Relaxed surfaces of LaCu3Ge (Cmcm)

Miller indices refer to the conventional cell with roughly a = 5.8 Å, b = 9.9 Å, c = 5.7 Å. A slab's termination, or an adsorbate's site, needn't be the most stable one. Unless it was free, the lattice is the bulk crystal's, which may come from another functional.

A (131) slab (30 Cu, 10 Ge and 10 La atoms), relaxed in r2SCAN+rVV10:
50
Lattice="8.212 0 0 1.9628 8.31 0 0 0 27.3139" pbc="T T F"
Ge 2.954 4.663 8.022
Cu 7.757 1.489 8.151
Cu 8.88 5.353 8.229
La 5.574 6.25 8.563
La 4.525 2.144 8.728
Cu 8.616 7.737 8.704
Cu 1.677 0.643 8.783
Ge 7.227 3.703 8.811
Cu 1.433 3.061 8.963
Cu 2.558 6.793 9.128
Cu 3.638 4.663 10.371
Ge 7.216 7.96 10.571
Cu 2.946 0.209 10.724
Cu 5.933 3.897 10.894
La 7.977 1.167 11.051
Cu 2.596 2.585 11.173
La 8.79 5.272 11.239
Ge 3.393 6.789 11.493
Cu 5.816 6.256 11.699
Cu 4.892 1.786 11.782
Cu 7.865 7.813 12.918
Cu 7.026 3.392 13.067
Ge 1.231 2.902 13.193
La 4.054 4.31 13.484
Cu 1.978 7.093 13.458
La 2.843 0.218 13.83
Cu 6.882 5.746 13.856
Ge 5.666 1.626 14.12
Cu 8.083 1.136 14.246
Cu 9.207 5.026 14.396
Cu 2.005 2.742 15.531
Cu 3.044 6.582 15.615
Ge 5.467 6.049 15.82
Cu 4.3 1.944 16.14
La 8.282 7.567 16.075
La 7.132 3.362 16.263
Cu 0.964 0.631 16.42
Cu 3.951 4.319 16.59
Ge 1.644 4.879 16.743
Cu 5.222 8.175 16.943
Cu 6.302 6.045 18.186
Cu 5.464 1.468 18.35
Ge 7.882 0.825 18.502
Cu 5.22 3.885 18.531
La 2.372 2.384 18.586
Cu 8.456 5.101 18.61
La 3.286 6.589 18.751
Cu 8.192 7.485 19.085
Cu 7.352 3.039 19.163
Ge 5.906 8.175 19.292

A (241) slab (36 Cu, 12 Ge and 12 La atoms), relaxed in r2SCAN+rVV10:
60
Lattice="8.212 0 0 -1.9813 11.7997 0 0 0 26.6831" pbc="T T F"
Cu 7.898 1.022 8.372
Ge 7.382 3.337 8.507
La 4.638 2.004 8.7
Cu 1.53 3.17 8.885
Cu 1.914 0.781 9.107
Cu 4.893 8.766 9.066
Cu 4.43 11.128 9.162
La 1.551 9.784 9.388
Cu 3.592 4.795 9.643
Ge -1.076 8.2 9.642
Cu -1.477 10.632 9.57
Ge 3.222 7.186 9.712
La 0.469 5.682 10.194
Cu 5.517 6.502 10.177
Cu 5.931 4.119 10.275
Cu 2.655 2.98 10.965
Ge 3.298 11.771 11.098
Cu 3.016 0.581 11.17
La -0.184 1.519 11.258
Cu 4.933 2.32 11.724
Cu 2.279 7.858 11.815
Cu 0.012 8.498 11.814
La 4.983 9.311 11.935
Ge -0.502 10.855 12.172
Cu 6.981 4.186 12.474
Cu 6.761 6.673 12.513
Cu 1.946 10.244 12.546
La 4.001 5.229 12.622
Ge 1.195 3.928 12.711
Cu 0.934 6.381 13.238
Cu 5.963 0.254 13.445
Ge 5.702 2.707 13.972
La 2.896 1.406 14.061
Cu 2.97 8.191 14.138
Cu -0.084 2.449 14.209
Cu -1.845 11.761 14.171
Ge 5.417 7.58 14.511
La -0.068 9.124 14.748
Cu 4.903 9.937 14.869
Cu 2.636 10.577 14.868
Cu 1.964 4.315 14.959
La 7.081 5.117 15.425
Cu 3.881 6.054 15.513
Ge 1.617 6.663 15.585
Cu 4.242 3.655 15.718
Cu 0.966 2.516 16.408
Cu 1.38 0.133 16.507
La 6.428 0.953 16.489
Cu 3.305 1.84 17.04
Ge 5.992 10.235 17.041
Ge 1.694 11.248 16.971
Cu 6.393 7.803 17.113
La 3.365 8.651 17.295
Cu 0.486 7.306 17.522
Cu 4.983 5.854 17.576
Cu 0.023 9.669 17.617
Cu 5.367 3.466 17.799
La 2.259 4.631 17.983
Ge -0.485 3.298 18.176
Cu 7.211 5.613 18.311

A (241) slab (54 Cu, 18 Ge and 18 La atoms), relaxed in r2SCAN+rVV10:
90
Lattice="8.212 0 0 -1.9813 11.7997 0 0 0 32.0828" pbc="T T F"
Cu 7.827 1.12 8.276
Ge 7.332 3.453 8.489
La 4.607 2.118 8.668
Cu 1.477 3.224 8.878
Cu 1.844 0.825 9.002
Cu 4.411 11.197 9.102
Cu 4.815 8.827 9.154
La 1.532 9.811 9.341
Cu -1.519 10.666 9.532
Ge -1.143 8.249 9.555
Cu 3.604 4.895 9.735
Ge 3.184 7.275 9.941
La 0.458 5.749 10.228
Cu 5.944 4.197 10.348
Cu 5.505 6.584 10.278
Cu 2.657 3.031 10.934
Ge 5.242 0.043 11.009
Cu 2.956 0.616 11.049
La -0.21 1.591 11.133
Cu 4.913 2.376 11.707
Cu -0.088 8.551 11.703
Cu 2.163 7.923 12.033
La 4.895 9.38 12.078
Ge -0.573 10.881 12.05
Cu 1.849 10.366 12.4
Cu 7.04 4.273 12.565
Cu 6.781 6.707 12.557
Ge 1.23 3.861 12.713
La 3.999 5.292 12.732
Cu 5.947 0.438 13.296
Cu 0.909 6.23 13.343
La 2.878 1.378 13.974
Ge 5.688 2.798 13.969
Cu -1.926 11.684 13.962
Cu -0.114 2.393 14.167
Cu 3.078 7.967 14.288
Ge 5.483 7.487 14.493
La 0.07 9.015 14.643
Cu 2.973 10.417 14.579
Cu 1.946 4.228 14.993
Cu 5.269 9.824 15.266
Cu 4.224 3.559 15.738
La 7.083 5.033 15.694
Ge 1.678 6.529 15.696
Cu 4.073 6.026 15.889
Cu -0.797 11.67 16.194
Cu 1.033 2.338 16.344
La 6.387 0.863 16.389
Ge 1.598 11.167 16.387
Cu 6.22 7.872 16.817
Cu 3.312 1.668 17.09
La 3.206 8.681 17.44
Cu 0.303 7.279 17.504
Ge 6.006 10.208 17.59
Cu 0.198 9.729 17.795
Cu 5.372 3.503 17.916
Ge -0.43 3.098 18.114
La 2.38 4.518 18.109
Cu 5.202 6.012 18.121
Cu 2.368 11.466 18.74
Cu -0.689 5.458 18.787
La 1.259 0.604 19.351
Ge 4.028 2.035 19.37
Cu 6.43 1.623 19.518
Cu 4.708 10.989 19.526
Cu 1.427 7.33 19.683
Ge 3.85 6.815 20.033
La 6.594 8.316 20.004
Cu 1.113 9.773 20.05
Cu 0.345 3.52 20.375
Cu 3.365 9.145 20.38
La 5.468 4.306 20.95
Cu 2.302 5.28 21.033
Cu 2.6 2.865 21.149
Ge 0.016 5.853 21.074
Cu 7.526 1.7 21.735
Cu 5.984 11.112 21.805
La 4.8 0.147 21.855
Ge 0.092 10.42 22.142
Cu 1.654 1.001 22.347
Ge 4.42 9.447 22.527
Cu 4.796 7.029 22.551
La 1.745 7.885 22.742
Cu 6.674 8.869 22.929
Cu 7.077 6.499 22.981
Cu 3.414 5.071 23.081
Cu 3.781 2.672 23.204
La 0.651 3.778 23.415
Ge 6.138 2.443 23.594
Cu 5.643 4.776 23.807
